Relaxed surfaces of Ca2MgAl (Fm-3m)

Miller indices refer to the conventional cell with roughly a = 7.7 Å. A slab's termination, or an adsorbate's site, needn't be the most stable one. Unless it was free, the lattice is the bulk crystal's, which may come from another functional.

A (110) slab (6 Al, 12 Ca and 6 Mg atoms), relaxed in r2SCAN+rVV10:
24
Lattice="5.3811 0 0 0 7.6101 0 0 0 28.4728" pbc="T T F"
Ca 2.691 1.844 7.236
Ca 2.691 5.766 7.236
Al 0 0 7.746
Mg 0 3.805 7.697
Al 2.691 3.805 9.842
Mg 2.691 0 9.865
Ca 0 1.9 10.312
Ca 0 5.71 10.312
Ca 2.691 1.911 12.732
Ca 2.691 5.699 12.732
Al 0 0 13.1
Mg 0 3.805 13.164
Mg 2.691 0 15.308
Al 2.691 3.805 15.373
Ca 0 1.894 15.741
Ca 0 5.716 15.741
Ca 2.691 1.905 18.161
Ca 2.691 5.705 18.161
Al 0 0 18.63
Mg 0 3.805 18.608
Al 2.691 3.805 20.727
Mg 2.691 0 20.776
Ca 0 1.961 21.237
Ca 0 5.65 21.237

A (311) slab (14 Al, 28 Ca and 14 Mg atoms), relaxed in r2SCAN+rVV10 with the first 26 atoms held:
56
Lattice="9.3204 0 0 3.1068 10.3041 0 0 0 31.0817" pbc="T T F"
Mg 3.107 1.873 12.099
Mg 4.66 7.026 12.099
Ca 9.32 2.81 12.673
Ca 10.874 7.962 12.673
Al 6.214 3.747 13.246
Al 7.767 8.899 13.246
Ca 3.107 4.684 13.82
Ca 4.66 9.836 13.82
Mg 7.767 0.468 14.394
Mg 9.32 5.62 14.394
Ca 4.66 1.405 14.967
Ca 6.214 6.557 14.967
Al 1.553 2.342 15.541
Al 3.107 7.494 15.541
Ca 7.767 3.279 16.114
Ca 9.32 8.431 16.114
Mg 4.66 4.215 16.688
Mg 6.214 9.367 16.688
Ca 0 0 17.262
Ca 1.553 5.152 17.262
Al 6.214 0.937 17.835
Al 7.767 6.089 17.835
Ca 3.107 1.873 18.409
Ca 4.66 7.026 18.409
Mg 9.32 2.81 18.983
Mg 10.874 7.962 18.983
Mg 5.919 3.84 7.586
Ca 7.681 0.672 8.104
Ca 9.08 5.539 8.082
Al 4.796 1.514 8.98
Al 6.225 6.404 8.979
Ca 1.613 2.391 9.198
Ca 3.083 7.439 9.184
Mg 9.131 8.5 9.536
Mg 7.588 3.347 9.966
Ca 6.132 9.394 10.247
Ca 4.503 4.261 10.474
Al 0.023 0.03 10.896
Al 10.796 5.141 10.952
Ca 6.232 0.855 11.611
Ca 7.797 6.164 11.615
Ca 6.196 3.829 19.47
Ca 7.737 8.823 19.466
Al 4.738 9.847 20.129
Al 3.084 4.654 20.185
Ca 7.925 0.422 20.608
Ca 9.402 5.594 20.835
Mg 4.839 1.336 21.115
Mg 6.403 6.488 21.545
Ca 1.493 2.292 21.884
Ca 3.13 7.549 21.897
Al 7.631 3.17 22.102
Al 9.309 8.583 22.103
Ca 4.747 4.011 22.978
Ca 6.454 9.449 22.999
Mg 6.508 0.844 23.496

A (111) slab (12 Al, 24 Ca and 12 Mg atoms), relaxed in r2SCAN+rVV10:
48
Lattice="5.3811 0 0 0 9.3204 0 0 0 41.3821" pbc="T T F"
Mg 0 2.68 7.989
Ca 2.691 0.726 8.252
Ca 0 5.993 8.669
Al 2.691 3.949 9.341
Al 0 9.127 9.782
Ca 2.691 7.296 10.702
Ca 0 2.958 10.97
Mg 2.691 1.167 11.421
Mg 0 6.096 12.161
Ca 2.691 4.326 12.859
Ca 0 9.189 13.053
Al 2.691 7.393 13.931
Al 0 3.054 14.262
Ca 2.691 1.306 15.002
Ca 0 6.139 15.333
Mg 2.691 4.376 16.06
Mg 0 0.047 16.474
Ca 2.691 7.61 17.28
Ca 0 3.091 17.496
Al 2.691 1.376 18.303
Al 0 6.272 18.66
Ca 2.691 4.555 19.477
Ca 0 0.042 19.697
Mg 2.691 7.613 20.491
Mg 0 3.261 20.891
Ca 2.691 1.512 21.685
Ca 0 6.318 21.905
Al 2.691 4.602 22.722
Al 0 0.177 23.079
Ca 2.691 7.783 23.886
Ca 0 3.264 24.102
Mg 2.691 1.506 24.908
Mg 0 6.497 25.322
Ca 2.691 4.735 26.049
Ca 0 0.247 26.38
Al 2.691 7.82 27.12
Al 0 3.48 27.451
Ca 2.691 1.685 28.329
Ca 0 6.548 28.523
Mg 2.691 4.778 29.221
Mg 0 0.386 29.961
Ca 2.691 7.916 30.412
Ca 0 3.578 30.68
Al 2.691 1.747 31.601
Al 0 6.925 32.042
Ca 2.691 4.881 32.713
Ca 0 0.827 33.13
Mg 2.691 8.194 33.393

A (331) slab (14 Al, 28 Ca and 14 Mg atoms), relaxed in r2SCAN+rVV10 with the first 22 atoms held:
56
Lattice="10.7623 0 0 2.6906 11.7279 0 0 0 27.2411" pbc="T T F"
Ca 2.691 10.493 11.438
Ca 8.072 10.493 11.438
Al 5.381 8.642 11.875
Al 10.762 8.642 11.875
Ca 2.691 6.79 12.311
Ca 8.072 6.79 12.311
Mg 5.381 4.938 12.748
Mg 10.762 4.938 12.748
Ca 2.691 3.086 13.184
Ca 8.072 3.086 13.184
Al 5.381 1.235 13.621
Al 10.762 1.235 13.621
Ca 5.381 11.111 14.057
Ca 10.762 11.111 14.057
Mg 2.691 9.259 14.493
Mg 8.072 9.259 14.493
Ca 5.381 7.407 14.93
Ca 10.762 7.407 14.93
Al 2.691 5.555 15.366
Al 8.072 5.555 15.366
Ca 5.381 3.704 15.803
Ca 10.762 3.704 15.803
Ca 1.968 1.735 7.748
Mg 4.799 3.284 7.943
Ca 8.027 2.012 7.985
Al 4.997 0.403 8.509
Ca 10.236 9.965 8.522
Al 13.048 11.563 8.606
Ca 5.42 9.905 8.774
Mg 2.398 8.457 9.066
Mg 7.998 7.538 9.237
Ca 10.931 5.96 9.547
Ca 5.061 6.153 9.687
Al 2.719 3.942 10.074
Al 7.968 4.523 10.096
Ca 10.622 2.461 10.588
Mg 2.771 0.803 10.81
Ca 5.581 2.473 10.767
Mg 8.14 0.411 10.907
Mg 8.004 2.058 16.334
Mg 2.611 1.666 16.432
Ca 13.253 11.724 16.474
Ca 5.521 0.008 16.653
Al 10.866 9.674 17.145
Al 5.352 10.255 17.167
Ca 3.01 8.044 17.554
Ca 7.903 8.237 17.694
Mg 10.836 6.659 18.004
Mg 5.673 5.74 18.175
Ca 2.651 4.292 18.467
Al 5.786 2.634 18.635
Al 11.146 2.066 18.732
Ca 8.598 4.232 18.719
Ca 8.116 0.458 19.256
Mg 3.273 10.913 19.298
Ca 3.413 0.734 19.493

A (331) slab (7 Al, 14 Ca and 7 Mg atoms), relaxed in r2SCAN+rVV10 with the first 10 atoms held:
28
Lattice="5.3811 0 0 2.6906 11.7279 0 0 0 26.8046" pbc="T T F"
Ca 2.691 10.493 11.438
Al 5.381 8.642 11.875
Ca 2.691 6.79 12.311
Mg 5.381 4.938 12.748
Ca 2.691 3.086 13.184
Al 5.381 1.235 13.621
Ca 5.381 11.111 14.057
Mg 2.691 9.259 14.493
Ca 5.381 7.407 14.93
Al 2.691 5.555 15.366
Ca 2.674 1.72 7.845
Mg 5.357 3.637 7.785
Al 5.369 0.074 8.561
Ca 5.375 9.914 8.708
Mg 2.685 7.999 9.222
Ca 5.381 6.183 9.776
Al 2.694 4.292 9.911
Ca 5.384 2.472 10.639
Mg 2.693 0.606 10.913
Ca 5.38 3.678 15.739
Mg 2.688 1.842 16.3
Ca 2.687 11.696 16.67
Al 5.375 9.881 16.971
Ca 2.685 8.133 17.626
Mg 5.375 6.052 17.944
Ca 2.685 4.184 18.533
Al 5.374 2.412 18.622
Ca 2.684 0.463 19.262

A (210) slab (7 Al, 14 Ca and 7 Mg atoms), relaxed in r2SCAN+rVV10:
28
Lattice="7.6101 0 0 -3.805 8.5083 0 0 0 26.9316" pbc="T T F"
Ca 5.451 2.267 7.632
Mg 1.762 2.561 8.09
Al 0.007 0.271 8.605
Ca -1.847 6.251 8.892
Ca 1.967 6.066 8.991
Mg -0.266 3.534 10.045
Al 3.936 3.661 10.067
Ca 1.971 0.965 10.919
Ca 5.658 0.805 10.97
Mg 3.941 6.793 11.503
Al -0.074 6.742 11.623
Ca 1.869 4.332 12.649
Ca 5.691 4.273 12.741
Al 0 1.702 13.466
Mg 3.805 1.702 13.466
Ca -1.886 7.638 14.191
Ca 1.936 7.58 14.283
Al 3.879 5.17 15.309
Mg -0.135 5.119 15.428
Ca 5.639 2.438 16.013
Ca 1.952 2.598 15.962
Al -0.131 8.25 16.864
Mg -3.54 8.378 16.887
Ca 1.838 5.846 17.941
Ca -1.958 5.661 18.04
Al -0.007 3.132 18.326
Mg 5.848 0.842 18.842
Ca 2.159 1.136 19.3

A (531) slab (16 Al, 32 Ca and 16 Mg atoms), relaxed in r2SCAN+rVV10 with the first 26 atoms held:
64
Lattice="9.3204 0 0 3.1068 18.3801 0 0 0 25.3107" pbc="T T F"
Mg 1.553 1.313 10.726
Mg 3.107 10.503 10.726
Ca 4.66 2.363 11.047
Ca 6.214 11.553 11.047
Al 7.767 3.413 11.369
Al 9.32 12.603 11.369
Ca 1.553 4.464 11.691
Ca 3.107 13.654 11.691
Mg 4.66 5.514 12.012
Mg 6.214 14.704 12.012
Ca 7.767 6.564 12.334
Ca 9.32 15.754 12.334
Al 1.553 7.615 12.655
Al 3.107 16.805 12.655
Ca 4.66 8.665 12.977
Ca 6.214 17.855 12.977
Mg 6.214 0.525 13.299
Mg 7.767 9.715 13.299
Ca 9.32 1.575 13.62
Ca 10.874 10.765 13.62
Al 3.107 2.626 13.942
Al 4.66 11.816 13.942
Ca 6.214 3.676 14.263
Ca 7.767 12.866 14.263
Mg 9.32 4.726 14.585
Mg 10.874 13.916 14.585
Ca 2.946 0.995 7.768
Al 9.146 0.154 7.886
Ca 4.708 10.14 7.938
Mg 6.386 1.241 8.14
Mg 7.685 11.513 8.154
Ca 9.295 3.151 8.437
Ca 10.952 12.729 8.506
Mg 10.399 16.399 8.575
Al 4.778 13.165 8.929
Al 2.97 4.049 8.962
Ca 6.03 5.113 9.015
Ca 7.666 14.582 9.092
Mg 9.161 6.281 9.46
Ca 4.472 16.412 9.619
Ca 3.073 7.247 9.762
Al 7.775 17.672 10
Al 6.211 8.284 10.079
Ca 9.286 9.511 10.335
Ca 7.825 0.296 10.664
Ca 3.049 5.743 14.647
Ca 4.695 14.908 14.975
Al 7.769 16.135 15.232
Al 6.206 6.747 15.311
Ca 10.907 17.173 15.549
Ca 9.508 8.007 15.692
Mg 4.819 18.138 15.851
Ca 6.315 9.837 16.219
Ca 4.844 0.926 16.296
Al 7.904 1.99 16.349
Al 9.202 11.255 16.381
Mg 3.581 8.02 16.735
Ca 3.028 11.69 16.805
Ca 1.578 2.888 16.873
Mg 4.488 4.798 17.171
Mg 6.295 12.906 17.157
Al 1.728 5.885 17.425
Ca 9.273 14.279 17.373
Ca 7.927 5.044 17.543

A (221) slab (9 Al, 18 Ca and 9 Mg atoms), relaxed in r2SCAN+rVV10 with the first 14 atoms held:
36
Lattice="5.3811 0 0 0 16.1434 0 0 0 26.4351" pbc="T T F"
Ca 2.691 7.175 11.315
Ca 0 15.247 11.315
Mg 0 5.381 11.949
Al 2.691 13.453 11.949
Ca 2.691 3.587 12.583
Ca 0 11.659 12.583
Al 0 1.794 13.218
Mg 2.691 9.865 13.218
Ca 2.691 0 13.852
Ca 0 8.072 13.852
Al 2.691 6.278 14.486
Mg 0 14.35 14.486
Ca 0 4.484 15.12
Ca 2.691 12.556 15.12
Ca 2.691 1.969 7.521
Al 0 0.092 8.331
Mg 2.691 8.014 8.345
Ca 2.691 14.492 8.621
Ca 0 6.053 8.691
Mg 0 12.66 9.373
Al 2.691 4.5 9.532
Ca 0 2.698 10.055
Ca 2.691 10.793 10.099
Al 0 8.892 10.503
Mg 2.691 0.89 10.623
Mg 2.691 2.698 15.813
Al 0 10.839 15.932
Ca 2.691 8.938 16.336
Ca 0 0.89 16.38
Al 2.691 15.231 16.903
Mg 0 7.071 17.062
Ca 0 13.677 17.744
Ca 2.691 5.239 17.814
Al 0 3.495 18.104
Mg 2.691 11.716 18.09
Ca 2.691 1.618 18.915

A (221) slab (9 Al, 18 Ca and 9 Mg atoms), relaxed in r2SCAN+rVV10 with the first 16 atoms held:
36
Lattice="5.3811 0 0 0 16.1434 0 0 0 27.0693" pbc="T T F"
Ca 2.691 7.175 11.315
Ca 0 15.247 11.315
Mg 0 5.381 11.949
Al 2.691 13.453 11.949
Ca 2.691 3.587 12.583
Ca 0 11.659 12.583
Al 0 1.794 13.218
Mg 2.691 9.865 13.218
Ca 2.691 0 13.852
Ca 0 8.072 13.852
Al 2.691 6.278 14.486
Mg 0 14.35 14.486
Ca 0 4.484 15.12
Ca 2.691 12.556 15.12
Mg 2.691 2.691 15.754
Al 0 10.762 15.754
Ca 2.691 1.969 7.512
Al 0 0.121 8.345
Ca 2.691 14.477 8.647
Ca 0 6.336 8.798
Mg 0 12.628 9.397
Al 2.691 4.504 9.561
Ca 0 2.765 10.021
Ca 2.691 10.623 9.979
Mg 2.691 0.931 10.599
Al 0 8.949 10.813
Ca 0 0.884 16.321
Ca 2.691 9.008 16.329
Mg 0 7.206 17.037
Al 2.691 15.27 17.275
Ca 0 13.406 17.582
Ca 2.691 5.338 17.731
Al 0 3.489 18.112
Mg 2.691 11.681 18.239
Ca 2.691 1.933 18.972
Mg 0 0.032 19.262

A (111) slab (4 Al, 8 Ca and 4 Mg atoms), relaxed in r2SCAN+rVV10 with the first 8 atoms held:
16
Lattice="5.3811 0 0 -2.6906 4.6602 0 0 0 31.4963" pbc="T T F"
Mg 2.691 1.553 11.904
Ca 0 0 13.002
Al 0 3.107 14.101
Ca 2.691 1.553 15.199
Mg 0 0 16.297
Ca 0 3.107 17.396
Al 2.691 1.553 18.494
Ca 0 0 19.593
Mg 0 3.107 7.67
Ca 2.691 1.553 8.659
Al 0 0 9.551
Ca 0 3.107 10.81
Mg 0 3.107 20.783
Ca 2.691 1.553 21.878
Al 0 0 22.785
Ca 0 3.107 24.036

A (211) slab (7 Al, 14 Ca and 7 Mg atoms), relaxed in r2SCAN+rVV10:
28
Lattice="5.3811 0 0 0 13.181 0 0 0 24.3404" pbc="T T F"
Ca 2.691 9.948 7.368
Ca 2.691 3.172 7.54
Mg 2.691 6.651 7.664
Al 2.691 13.154 7.989
Mg 0 1.742 8.807
Al 0 8.564 8.859
Ca 0 11.821 8.915
Ca 0 5.321 9.113
Mg 2.691 11.206 10.498
Ca 2.691 7.819 10.603
Ca 2.691 1.288 10.717
Al 2.691 4.526 10.655
Al 0 0 12.17
Ca 0 3.286 12.172
Mg 0 6.591 12.17
Ca 0 9.895 12.169
Ca 2.691 11.893 13.623
Ca 2.691 5.362 13.737
Al 2.691 8.655 13.685
Mg 2.691 1.975 13.842
Ca 0 7.86 15.227
Ca 0 1.36 15.425
Al 0 4.617 15.481
Mg 0 11.439 15.534
Al 2.691 0.027 16.351
Mg 2.691 6.53 16.676
Ca 2.691 10.009 16.8
Ca 2.691 3.233 16.972
